Relaxed point defects in SrGa2O4 (Pnma)

Each is one defect in a periodic cell, named by the atoms that it adds and removes. Nearby atoms may have rearranged, and its site needn't be the most stable one. Unless it was free, the lattice is the bulk crystal's, which may come from another functional.

One O vacancy (Ga32O63Sr16, charge +2), loosely relaxed in r2SCAN:
111
Lattice="-9.3936 -6.0507 0 9.3936 -6.0507 0 0 -6.0507 10.8253" pbc="T T T"
O 1.065 -9.825 0.174
O -8.328 -6.813 0.174
O 1.063 -6.801 0.164
O 1.063 -3.786 0.164
O 4.028 -9.843 0.811
O -5.365 -6.793 0.812
O 4.014 -6.802 0.787
O 4.015 -3.785 0.788
Ga -0.742 -9.828 1.127
Ga -0.744 -6.801 1.118
Ga 8.651 -6.808 1.127
Ga -4.053 -5.293 1.12
Ga -0.745 -3.784 1.118
Ga -4.059 -8.33 1.151
Ga 5.335 -8.308 1.151
Ga 5.319 -5.296 1.168
O -2.779 -9.83 1.621
O -2.805 -6.796 1.645
O 6.616 -6.808 1.622
O -2.805 -3.789 1.645
Sr 2.278 -11.344 1.669
Sr -7.114 -8.333 1.656
Sr 2.278 -8.306 1.656
Sr 2.282 -5.294 1.687
O -0.21 -11.343 2.345
O -0.223 -8.318 2.348
O -0.238 -5.292 2.338
O -0.222 -2.268 2.348
O -4.909 -8.386 3.045
O 4.483 -8.258 3.045
O 4.461 -5.296 3.078
O -5.05 -5.296 3.222
Sr -2.413 -11.346 3.721
Sr -2.403 -8.319 3.739
Sr 6.991 -8.321 3.739
Sr -2.423 -5.293 3.701
O 1.965 -12.847 3.836
O 1.963 -9.843 3.835
O 1.907 -6.806 3.795
O 1.909 -3.782 3.795
Ga 0.61 -11.344 4.226
Ga 3.944 -9.68 4.151
Ga -8.772 -8.336 4.244
Ga 0.619 -8.301 4.245
Ga -5.447 -6.964 4.15
Ga 0.603 -5.292 4.244
Ga -5.454 -9.871 4.294
Ga 3.938 -6.771 4.294
O -0.667 -12.857 4.62
O -0.668 -9.835 4.621
O -0.711 -6.801 4.642
O -0.711 -3.788 4.643
O 5.598 -9.935 5.243
O -3.643 -9.82 5.231
O 5.75 -6.822 5.23
O -3.794 -6.709 5.243
O -5.76 -11.346 5.594
O -5.776 -8.308 5.573
O 3.617 -8.333 5.573
O 0.694 -14.372 6.207
O 0.77 -11.346 6.181
O 0.693 -8.318 6.208
O 0.688 -5.293 6.208
Ga -3.943 -11.347 6.527
Ga -3.972 -8.328 6.535
Ga 5.421 -8.314 6.535
Ga -0.613 -12.865 6.575
Ga 5.647 -11.348 6.636
Ga -0.613 -9.832 6.575
Ga 8.803 -9.821 6.605
Ga -0.592 -6.818 6.604
O -1.935 -14.396 7.006
O -1.885 -11.346 7.006
O -1.933 -8.297 7.005
Sr 2.394 -12.885 7.139
Sr -6.975 -9.841 7.103
Sr 2.394 -9.807 7.139
Sr 2.418 -6.799 7.103
O -1.884 -5.294 7.071
O -4.467 -12.861 7.738
O 4.901 -12.82 7.713
O 4.901 -9.873 7.713
O -4.467 -9.83 7.737
O 0.232 -15.88 8.493
O 0.231 -12.861 8.475
O 0.23 -9.83 8.474
O 0.232 -6.809 8.493
Sr -2.281 -12.858 9.124
Sr -2.28 -9.831 9.124
O 2.789 -14.361 9.194
O -6.603 -11.343 9.21
O 2.784 -11.345 9.183
Sr 7.122 -9.821 9.175
O 2.789 -8.327 9.194
Sr -2.27 -6.818 9.175
Ga 0.742 -14.37 9.71
Ga -5.315 -12.855 9.653
Ga 4.075 -12.846 9.667
Ga -8.643 -11.344 9.712
Ga 0.738 -11.345 9.707
Ga -5.315 -9.827 9.653
Ga 4.074 -9.841 9.668
Ga 0.742 -8.319 9.709
O -4.016 -14.371 10.019
O -4.007 -11.343 10.008
O 5.389 -11.345 10.021
O -4.014 -8.318 10.018
O -1.072 -11.344 10.649
O -1.067 -14.359 10.662
O 8.339 -11.344 10.662
O -1.067 -8.329 10.662

One O vacancy (Ga32O63Sr16, charge +1, atomic moments summing to 0.5 μB), loosely relaxed in r2SCAN:
111
Lattice="-9.3936 -6.0507 0 9.3936 -6.0507 0 0 -6.0507 10.8253" pbc="T T T"
O 1.064 -9.828 0.174
O -8.33 -6.81 0.174
O 1.064 -6.804 0.17
O 1.064 -3.784 0.17
O 4.014 -9.835 0.794
O -5.38 -6.804 0.794
O 4.009 -6.806 0.791
O 4.009 -3.783 0.791
Ga -0.747 -9.829 1.123
Ga -0.748 -6.804 1.117
Ga 8.646 -6.809 1.123
Ga -4.071 -5.295 1.143
Ga -0.748 -3.784 1.117
Ga -4.074 -8.325 1.161
Ga 5.321 -8.317 1.16
Ga 5.313 -5.297 1.173
O -2.788 -9.83 1.624
O -2.797 -6.804 1.629
O 6.606 -6.81 1.624
O -2.796 -3.784 1.629
Sr 2.28 -11.345 1.674
Sr -7.114 -8.326 1.673
Sr 2.28 -8.313 1.673
Sr 2.281 -5.294 1.689
O -0.227 -11.345 2.338
O -0.233 -8.317 2.341
O -0.236 -5.294 2.337
O -0.233 -2.27 2.341
O -4.928 -8.336 3.072
O 4.466 -8.305 3.072
O -4.972 -5.295 3.125
O 4.459 -5.295 3.081
Sr -2.417 -11.345 3.724
Sr -2.412 -8.317 3.733
Sr 6.981 -8.323 3.733
Sr -2.416 -5.294 3.704
O 1.923 -12.854 3.801
O 1.923 -9.835 3.801
O 1.905 -6.805 3.793
O 1.906 -3.781 3.793
Ga 0.609 -11.343 4.227
Ga 3.941 -9.772 4.232
Ga -8.779 -8.326 4.24
Ga 0.615 -8.309 4.241
Ga -5.453 -6.869 4.232
Ga 0.608 -5.291 4.245
Ga -5.452 -9.848 4.295
Ga 3.94 -6.792 4.294
O -0.684 -12.857 4.623
O -0.683 -9.834 4.623
O -0.702 -6.804 4.636
O -0.703 -3.784 4.637
O 5.686 -9.89 5.242
O -3.638 -9.825 5.233
O -3.707 -6.75 5.242
O 5.754 -6.816 5.233
O -5.761 -11.345 5.592
O -5.766 -8.316 5.588
O 3.628 -8.323 5.588
O 0.695 -14.369 6.204
O 0.73 -11.346 6.186
O 0.694 -8.321 6.205
O 0.684 -5.293 6.209
Ga -3.944 -11.346 6.528
Ga -3.959 -8.324 6.533
Ga 5.434 -8.315 6.534
Ga -0.612 -12.862 6.581
Ga 5.575 -11.346 6.593
Ga -0.611 -9.835 6.58
Ga 8.792 -9.823 6.6
Ga -0.602 -6.817 6.598
O -1.921 -14.384 7.024
O -1.894 -11.347 7.022
O -1.92 -8.308 7.023
Sr 2.421 -12.86 7.098
Sr -6.978 -9.83 7.101
Sr 2.421 -9.831 7.098
Sr 2.415 -6.809 7.1
O -1.902 -5.294 7.058
O -4.462 -12.858 7.741
O 4.922 -12.837 7.731
O 4.922 -9.853 7.731
O -4.462 -9.831 7.741
O 0.233 -15.881 8.493
O 0.239 -12.858 8.479
O 0.239 -9.833 8.479
O 0.233 -6.809 8.492
Sr -2.282 -12.857 9.131
Sr -2.281 -9.833 9.13
O 2.789 -14.36 9.191
O -6.604 -11.343 9.203
O 2.787 -11.345 9.189
Sr 7.117 -9.826 9.163
O 2.789 -8.327 9.191
Sr -2.277 -6.813 9.163
Ga -5.315 -12.857 9.649
Ga -5.314 -9.827 9.649
Ga 0.749 -14.368 9.706
Ga 4.077 -12.849 9.661
Ga -8.644 -11.345 9.71
Ga 0.747 -11.345 9.705
Ga 4.076 -9.836 9.662
Ga 0.749 -8.322 9.705
O -4.012 -14.371 10.024
O -4.009 -11.344 10.02
O 5.387 -11.344 10.031
O -4.011 -8.317 10.024
O -1.067 -11.345 10.647
O -1.063 -14.365 10.654
O 8.334 -11.345 10.657
O -1.063 -8.326 10.654

One Sr vacancy (Ga32O64Sr15, charge -2), relaxed in r2SCAN:
111
Lattice="-9.3936 -6.0507 0 9.3936 -6.0507 0 0 -6.0507 10.8253" pbc="T T T"
O 1.038 -9.83 0.124
O 1.038 -0.762 0.124
O 1.071 -6.833 0.189
O 1.072 -3.76 0.189
O 4.055 -9.817 0.757
O -5.338 -6.823 0.757
O 3.99 -6.832 0.794
O 3.991 -3.759 0.793
Ga -0.708 -9.859 1.114
Ga -0.745 -6.821 1.119
Ga 8.688 -6.782 1.118
Ga -0.744 -3.77 1.12
Ga -4.078 -8.316 1.153
Ga 5.316 -8.329 1.154
Ga -4.236 -5.295 1.217
Ga 5.296 -5.298 1.179
O -2.804 -9.834 1.618
O -2.779 -6.813 1.632
O 6.591 -6.808 1.62
O -2.775 -3.774 1.633
Sr 2.284 -8.604 1.711
Sr -7.11 -8.039 1.711
Sr 2.282 -5.296 1.684
O -0.272 -11.344 2.344
O -0.233 -8.333 2.335
O -0.23 -5.296 2.334
O -0.233 -2.257 2.337
O -4.929 -8.313 3.089
O 4.465 -8.329 3.089
O -4.891 -5.296 3.113
O 4.46 -5.295 3.08
Sr -2.394 -11.344 3.716
Sr -2.413 -8.321 3.709
Sr 6.98 -8.323 3.71
Sr -2.416 -5.295 3.697
O 1.91 -6.811 3.793
O 1.909 -3.78 3.793
O 1.916 -12.888 3.897
O 1.914 -9.806 3.898
Ga 0.693 -11.348 4.129
Ga 0.621 -8.319 4.25
Ga 0.62 -5.294 4.231
Ga 3.933 -9.852 4.274
Ga -5.456 -9.823 4.282
Ga -8.772 -8.319 4.251
Ga -5.461 -6.79 4.274
Ga 3.94 -6.817 4.281
O -0.694 -12.87 4.613
O -0.691 -9.825 4.613
O -0.689 -6.809 4.627
O -0.689 -3.783 4.627
O -3.63 -9.837 5.224
O 5.769 -9.832 5.236
O -3.624 -6.812 5.235
O 5.765 -6.806 5.224
O -5.758 -11.346 5.585
O 3.648 -11.346 5.603
O -5.749 -8.324 5.6
O 3.645 -8.317 5.599
O 0.687 -14.377 6.215
O 0.686 -11.346 6.176
O 0.688 -8.316 6.215
O 0.699 -5.296 6.19
Ga -3.945 -11.347 6.518
Ga 5.453 -11.347 6.522
Ga -3.942 -8.318 6.523
Ga 5.452 -8.325 6.523
Ga -0.608 -12.849 6.561
Ga -0.608 -9.846 6.561
Ga 8.786 -9.836 6.596
Ga -0.607 -6.811 6.596
O -1.907 -14.367 7.039
O -1.906 -11.347 7.032
O -1.907 -8.327 7.04
O -1.906 -5.297 7.035
Sr 2.411 -12.856 7.081
Sr -6.978 -9.836 7.099
Sr 2.411 -9.837 7.08
Sr 2.416 -6.806 7.098
O -4.45 -12.859 7.733
O 4.936 -12.854 7.742
O -4.449 -9.835 7.733
O 4.936 -9.84 7.741
O 0.229 -15.892 8.474
O 0.24 -12.858 8.491
O 0.24 -9.838 8.491
O 0.229 -6.803 8.474
Sr -2.282 -12.857 9.144
O -6.587 -11.347 9.144
Sr -2.281 -9.836 9.144
Sr 7.118 -9.842 9.144
Sr -2.276 -6.802 9.146
O 2.8 -14.375 9.173
O 2.787 -11.346 9.197
O 2.801 -8.319 9.172
Ga 0.749 -14.38 9.71
Ga 4.075 -12.869 9.661
Ga -5.307 -12.842 9.653
Ga 0.761 -11.348 9.723
Ga -5.307 -9.849 9.652
Ga 4.077 -9.822 9.66
Ga 0.75 -8.316 9.711
Ga -8.579 -11.347 9.77
O -3.993 -14.388 10.004
O -3.998 -11.347 10.024
O 5.374 -11.347 10.041
O -3.993 -8.306 10.005
O -1.08 -14.37 10.647
O -1.044 -11.347 10.646
O 8.314 -11.348 10.649
O -1.079 -8.322 10.649

One Sr vacancy (Ga32O64Sr15, charge -1, atomic moments summing to 0.9 μB), relaxed in r2SCAN:
111
Lattice="-9.3936 -6.0507 0 9.3936 -6.0507 0 0 -6.0507 10.8253" pbc="T T T"
O 1.032 -9.829 0.117
O 1.033 -0.762 0.119
O 1.071 -6.834 0.186
O 1.072 -3.757 0.186
O 4.045 -9.82 0.743
O -5.348 -6.82 0.744
O 3.986 -6.833 0.792
O 3.985 -3.759 0.791
Ga -0.724 -9.866 1.133
Ga -0.742 -6.82 1.131
Ga 8.67 -6.778 1.136
Ga -0.741 -3.771 1.133
Ga -4.082 -8.326 1.165
Ga 5.312 -8.32 1.163
Ga -4.227 -5.294 1.209
Ga 5.295 -5.297 1.185
O -2.802 -9.835 1.62
O -2.785 -6.816 1.618
O 6.592 -6.807 1.621
O -2.781 -3.772 1.62
Sr 2.281 -8.591 1.722
Sr -7.115 -8.053 1.724
Sr 2.281 -5.296 1.691
O -0.269 -11.346 2.346
O -0.235 -8.335 2.333
O -0.233 -5.296 2.336
O -0.234 -2.256 2.335
O -4.926 -8.31 3.082
O 4.468 -8.331 3.082
O -4.893 -5.295 3.104
O 4.464 -5.295 3.078
Sr -2.394 -11.346 3.728
Sr -2.413 -8.32 3.719
Sr 6.981 -8.322 3.719
Sr -2.416 -5.295 3.703
O 1.912 -6.811 3.797
O 1.911 -3.78 3.797
O 1.918 -12.888 3.898
O 1.917 -9.805 3.899
Ga 0.698 -11.348 4.133
Ga 0.623 -5.293 4.238
Ga -5.453 -9.824 4.282
Ga 3.933 -9.849 4.276
Ga -8.769 -8.319 4.257
Ga 0.625 -8.32 4.255
Ga -5.462 -6.792 4.276
Ga 3.942 -6.816 4.282
O -0.69 -12.871 4.611
O -0.688 -9.825 4.611
O -0.687 -6.809 4.623
O -0.687 -3.783 4.625
O -3.629 -9.835 5.228
O 5.77 -9.833 5.238
O -3.624 -6.809 5.237
O 5.766 -6.807 5.228
O -5.756 -11.346 5.583
O 3.652 -11.346 5.598
O -5.746 -8.323 5.596
O 3.648 -8.317 5.596
O 0.683 -14.377 6.22
O 0.684 -11.346 6.178
O 0.684 -8.315 6.219
O 0.693 -5.296 6.198
Ga -3.943 -11.347 6.518
Ga 5.456 -11.347 6.523
Ga -3.942 -8.318 6.523
Ga 5.452 -8.324 6.523
Ga -0.612 -12.848 6.557
Ga -0.611 -9.847 6.558
Ga 8.781 -9.835 6.592
Ga -0.613 -6.812 6.591
O -1.908 -14.368 7.041
O -1.908 -11.346 7.034
O -1.909 -8.327 7.041
O -1.905 -5.298 7.04
Sr 2.411 -12.855 7.072
Sr -6.977 -9.834 7.086
Sr 2.411 -9.838 7.071
Sr 2.416 -6.808 7.086
O -4.452 -12.858 7.738
O 4.935 -12.855 7.748
O -4.451 -9.835 7.737
O 4.936 -9.838 7.748
O 0.233 -15.886 8.48
O 0.241 -12.853 8.491
O 0.242 -9.84 8.492
O 0.233 -6.807 8.479
Sr -2.275 -12.854 9.14
O -6.596 -11.347 9.146
Sr -2.276 -9.837 9.141
Sr 7.119 -9.846 9.139
Sr -2.276 -6.799 9.14
O 2.799 -14.376 9.172
O 2.783 -11.347 9.197
O 2.799 -8.319 9.174
Ga -5.309 -12.842 9.634
Ga -5.308 -9.851 9.632
Ga 0.766 -14.365 9.69
Ga 4.07 -12.866 9.66
Ga -8.59 -11.347 9.742
Ga 0.768 -11.347 9.716
Ga 4.072 -9.825 9.659
Ga 0.764 -8.326 9.689
O -3.993 -14.381 10.017
O -3.998 -11.348 10.024
O 5.373 -11.347 10.046
O -3.995 -8.312 10.013
O -1.067 -14.379 10.655
O -1.042 -11.346 10.654
O 8.323 -11.348 10.653
O -1.065 -8.314 10.656

One Ga vacancy (Ga31O64Sr16, charge -3), loosely relaxed in r2SCAN:
111
Lattice="-9.3936 -6.0507 0 9.3936 -6.0507 0 0 -6.0507 10.8253" pbc="T T T"
O 1.055 -9.839 0.174
O -8.338 -6.801 0.175
O 1.054 -6.799 0.18
O 1.054 -3.791 0.18
O 3.965 -9.843 0.811
O -5.428 -6.797 0.81
O 3.995 -6.797 0.774
O 3.995 -3.792 0.772
Ga -0.794 -9.838 1.067
Ga -0.758 -6.809 1.11
Ga 8.6 -6.799 1.069
Ga -0.758 -3.779 1.11
Ga -4.094 -8.322 1.175
Ga 5.299 -8.322 1.176
Ga -4.173 -5.295 1.208
Ga 5.331 -5.295 1.207
O -2.808 -9.821 1.584
O -2.808 -6.798 1.606
O 6.585 -6.819 1.584
O -2.808 -3.791 1.607
Sr -7.111 -8.322 1.669
Sr 2.282 -8.318 1.67
Sr 2.279 -5.294 1.699
Sr 2.03 -11.343 2.093
O -0.399 -11.343 2.157
O -0.249 -8.316 2.296
O -0.251 -5.294 2.313
O -0.249 -2.272 2.296
O -4.878 -8.356 3.065
O 4.515 -8.285 3.065
O -4.92 -5.295 3.098
O 4.49 -5.295 3.071
O 2.077 -9.584 3.749
Sr -2.41 -8.311 3.698
Sr 6.985 -8.326 3.699
O -7.314 -7.056 3.748
Sr -2.399 -5.294 3.719
Sr -2.118 -11.346 3.832
O 1.931 -6.762 3.785
O 1.931 -3.825 3.786
Ga -5.42 -9.849 4.282
Ga 3.933 -9.794 4.285
Ga 0.643 -8.397 4.254
Ga -8.749 -8.24 4.254
Ga -5.458 -6.847 4.285
Ga 3.972 -6.792 4.283
Ga 0.641 -5.294 4.257
O -0.669 -6.782 4.618
O -0.668 -3.808 4.617
O -0.762 -13.058 4.686
O -0.763 -9.63 4.687
O -3.616 -9.84 5.229
O 5.768 -9.831 5.227
O -3.624 -6.811 5.229
O 5.778 -6.798 5.228
O -5.742 -11.345 5.598
O 3.651 -11.346 5.584
O -5.715 -8.35 5.613
O 3.679 -8.29 5.613
O 0.73 -14.406 6.239
O 0.729 -8.281 6.239
O 0.709 -5.293 6.227
O 0.638 -11.344 6.409
Ga -0.579 -12.822 6.542
Ga -3.926 -11.344 6.514
Ga 5.437 -11.347 6.509
Ga -0.578 -9.867 6.542
Ga -3.924 -8.332 6.525
Ga 5.472 -8.307 6.521
Ga 8.799 -9.818 6.57
Ga -0.596 -6.82 6.571
Sr 2.382 -12.844 7.047
Sr 2.382 -9.846 7.046
O -1.907 -5.293 7.025
O -1.911 -14.384 7.071
O -1.956 -11.344 7.051
Sr -6.961 -9.835 7.103
O -1.911 -8.306 7.072
Sr 2.433 -6.805 7.103
O 4.925 -12.856 7.741
O 4.926 -9.834 7.738
O -4.458 -12.855 7.755
O -4.459 -9.835 7.757
O 0.247 -15.887 8.49
O 0.223 -12.892 8.535
O 0.223 -9.799 8.536
O 0.247 -6.805 8.49
Sr -2.291 -12.852 9.121
Sr -2.291 -9.837 9.122
Sr 7.098 -9.827 9.103
Sr -2.296 -6.813 9.103
O 2.79 -14.37 9.202
O -6.602 -11.347 9.179
O 2.783 -11.345 9.182
O 2.789 -8.321 9.201
Ga 4.075 -12.851 9.64
Ga 4.075 -9.837 9.637
Ga 0.742 -14.381 9.706
Ga -5.329 -12.849 9.677
Ga -8.632 -11.346 9.722
Ga 0.738 -11.347 9.689
Ga -5.332 -9.843 9.679
Ga 0.741 -8.309 9.708
O -4.02 -14.363 10.037
O 5.38 -11.345 10.032
O -4.022 -8.33 10.038
O -4.026 -11.346 10.055
O 8.305 -11.345 10.52
O -1.086 -14.37 10.623
O -1.078 -11.345 10.633
O -1.087 -8.319 10.625

One Ga vacancy (Ga31O64Sr16, charge -2, atomic moments summing to 0.9 μB), loosely relaxed in r2SCAN:
111
Lattice="-9.3936 -6.0507 0 9.3936 -6.0507 0 0 -6.0507 10.8253" pbc="T T T"
O 1.06 -9.836 0.173
O -8.334 -6.802 0.173
O 1.054 -6.801 0.154
O 1.055 -3.787 0.155
O 3.959 -9.841 0.817
O -5.435 -6.799 0.817
O 3.989 -6.795 0.78
O 3.989 -3.792 0.779
Ga -0.79 -9.845 1.06
Ga -0.759 -6.811 1.115
Ga 8.604 -6.793 1.061
Ga -0.759 -3.776 1.114
Ga -4.098 -8.322 1.18
Ga 5.297 -8.32 1.181
Ga -4.183 -5.296 1.212
Ga 5.329 -5.295 1.203
O -2.804 -9.819 1.577
O -2.805 -6.8 1.606
O 6.59 -6.819 1.578
O -2.805 -3.789 1.605
Sr -7.111 -8.324 1.668
Sr 2.283 -8.313 1.668
Sr 2.282 -5.294 1.7
Sr 2.025 -11.346 2.085
O -0.398 -11.344 2.158
O -0.246 -8.324 2.297
O -0.242 -5.294 2.31
O -0.245 -2.264 2.298
O -4.871 -8.358 3.067
O 4.522 -8.282 3.068
O -4.924 -5.295 3.098
O 4.505 -5.294 3.075
Sr -2.398 -8.314 3.695
Sr 6.997 -8.325 3.694
Sr -2.396 -5.294 3.715
Sr -2.139 -11.345 3.802
O 2.079 -9.595 3.768
O -7.314 -7.045 3.768
O 1.934 -6.765 3.79
O 1.934 -3.823 3.79
Ga -5.413 -9.848 4.281
Ga 3.94 -9.79 4.277
Ga 0.66 -8.393 4.262
Ga -8.732 -8.247 4.262
Ga -5.454 -6.85 4.277
Ga 3.979 -6.791 4.281
Ga 0.647 -5.294 4.25
O -0.663 -6.793 4.622
O -0.663 -3.798 4.622
O -0.726 -13.015 4.705
O -0.725 -9.677 4.704
O -3.597 -9.84 5.233
O 5.766 -9.83 5.226
O -3.627 -6.81 5.227
O 5.797 -6.799 5.233
O -5.732 -11.345 5.59
O 3.633 -11.345 5.588
O -5.716 -8.355 5.616
O 3.678 -8.284 5.616
O 0.717 -5.294 6.222
O 0.725 -14.403 6.251
O 0.725 -8.288 6.25
O 0.577 -11.346 6.391
Ga -3.927 -11.345 6.518
Ga 5.436 -11.347 6.508
Ga -3.934 -8.333 6.523
Ga 5.46 -8.307 6.521
Ga -0.667 -12.912 6.571
Ga -0.668 -9.781 6.57
Ga 8.808 -9.841 6.576
Ga -0.585 -6.801 6.576
O -1.903 -5.295 7.021
O -1.922 -14.396 7.071
Sr 2.419 -12.861 7.058
O -1.946 -11.345 7.053
Sr -6.956 -9.845 7.106
Sr 2.418 -9.831 7.057
O -1.922 -8.296 7.071
Sr 2.438 -6.794 7.105
O 4.921 -12.857 7.74
O 4.921 -9.833 7.738
O -4.456 -12.854 7.756
O -4.456 -9.836 7.757
O 0.249 -15.88 8.486
O 0.228 -12.847 8.477
O 0.229 -9.844 8.477
O 0.249 -6.811 8.486
Sr -2.313 -12.847 9.148
Sr -2.312 -9.842 9.148
Sr 7.093 -9.826 9.104
Sr -2.3 -6.814 9.105
O 2.782 -14.364 9.191
O -6.606 -11.346 9.181
O 2.777 -11.345 9.172
O 2.783 -8.326 9.19
Ga 4.076 -12.849 9.648
Ga 4.076 -9.838 9.646
Ga 0.75 -14.384 9.699
Ga -5.339 -12.848 9.685
Ga -8.628 -11.345 9.728
Ga 0.745 -11.345 9.7
Ga -5.339 -9.842 9.684
Ga 0.752 -8.306 9.699
O -4.029 -14.361 10.04
O 5.377 -11.345 10.029
O -4.029 -8.329 10.04
O -4.035 -11.345 10.059
O 8.307 -11.345 10.507
O -1.074 -14.363 10.61
O -1.07 -11.345 10.633
O -1.074 -8.327 10.61

One interstitial O atom (Ga32O65Sr16, charge -2), loosely relaxed in r2SCAN:
113
Lattice="-9.3936 -6.0507 0 9.3936 -6.0507 0 0 -6.0507 10.8253" pbc="T T T"
O 1.11 -9.864 0.176
O -8.34 -6.807 0.177
O 1.081 -6.806 0.171
O 1.11 -3.749 0.176
O -2.566 -6.805 0.698
O 4.004 -9.819 0.797
O -5.415 -6.804 0.753
O 3.987 -6.805 0.789
O 4.006 -3.791 0.796
Ga -0.728 -6.806 1.029
Ga -0.745 -9.828 1.095
Ga 8.634 -6.807 1.116
Ga -0.743 -3.786 1.096
Ga 5.289 -8.348 1.179
Ga -3.965 -8.18 1.199
Ga -3.965 -5.428 1.199
Ga 5.289 -5.264 1.18
O -2.783 -9.802 1.623
O 6.594 -6.806 1.622
O -2.782 -3.808 1.624
Sr 2.285 -11.343 1.696
Sr -7.108 -8.321 1.696
Sr 2.277 -8.325 1.698
Sr 2.276 -5.287 1.696
O -0.262 -11.34 2.327
O -0.272 -8.312 2.309
O -0.272 -5.303 2.31
O -0.261 -2.273 2.327
O -3.668 -6.804 2.66
O -5.179 -8.517 3.144
O 4.452 -8.288 3.095
O 4.451 -5.325 3.094
O -5.182 -5.096 3.147
Sr -2.433 -11.352 3.717
Sr 6.961 -8.315 3.719
O 1.832 -12.858 3.784
O 1.834 -9.791 3.817
Sr -2.433 -8.36 3.813
O 1.883 -6.807 3.781
Sr -2.432 -5.251 3.815
O 1.835 -3.825 3.815
Ga -5.243 -6.806 4.117
Ga 0.601 -11.356 4.245
Ga -8.79 -8.308 4.246
Ga 0.586 -8.317 4.23
Ga 0.586 -5.297 4.231
Ga 3.942 -6.806 4.29
Ga -5.521 -9.871 4.355
Ga 3.873 -9.793 4.358
O -0.732 -12.859 4.645
O -0.703 -9.859 4.642
O -0.71 -6.808 4.625
O -0.702 -3.756 4.643
O 5.757 -6.807 5.246
O -3.644 -9.869 5.271
O 5.749 -9.794 5.272
O -3.636 -6.807 5.343
O -5.789 -11.37 5.606
O 3.605 -8.294 5.607
O 3.632 -11.314 5.657
O -5.763 -8.349 5.654
O 0.689 -14.37 6.213
O 0.689 -11.344 6.212
O 0.676 -8.311 6.197
O 0.676 -5.303 6.198
Ga -3.941 -11.348 6.544
Ga 5.451 -8.316 6.545
Ga -0.609 -12.859 6.61
Ga 5.392 -11.334 6.565
Ga -0.612 -9.835 6.599
Ga 8.783 -9.832 6.6
Ga -4.005 -8.329 6.564
Ga -0.626 -6.809 6.596
Sr 2.434 -12.86 7.041
O -1.915 -8.323 7.042
O -1.913 -5.291 7.043
O -1.902 -14.373 7.057
O -1.902 -11.343 7.056
Sr -6.988 -9.839 7.12
Sr 2.404 -9.823 7.121
Sr 2.388 -6.808 7.11
O -4.467 -12.856 7.734
O 4.911 -12.857 7.8
O -4.476 -9.839 7.76
O 4.919 -9.824 7.76
O 0.254 -15.913 8.468
O 0.268 -12.858 8.475
O 0.253 -9.804 8.467
O 0.218 -6.808 8.491
Sr -2.297 -9.822 9.13
Sr 7.098 -9.842 9.13
Sr -2.291 -6.807 9.142
O 2.786 -14.376 9.198
Sr -2.267 -12.857 9.162
O -6.633 -11.355 9.181
O 2.786 -11.338 9.197
O 2.761 -8.309 9.181
Ga -5.307 -12.855 9.641
Ga 0.789 -14.39 9.679
Ga 4.082 -12.855 9.66
Ga -8.637 -11.351 9.711
Ga 0.787 -11.324 9.676
Ga -5.319 -9.845 9.685
Ga 4.076 -9.816 9.684
Ga 0.757 -8.314 9.71
O -4.057 -14.4 9.988
O -4.057 -11.313 9.988
O 5.392 -11.349 10.044
O -4.002 -8.314 10.044
O -0.949 -14.475 10.538
O -0.948 -11.24 10.538
O 8.327 -11.352 10.639
O -1.066 -8.314 10.64
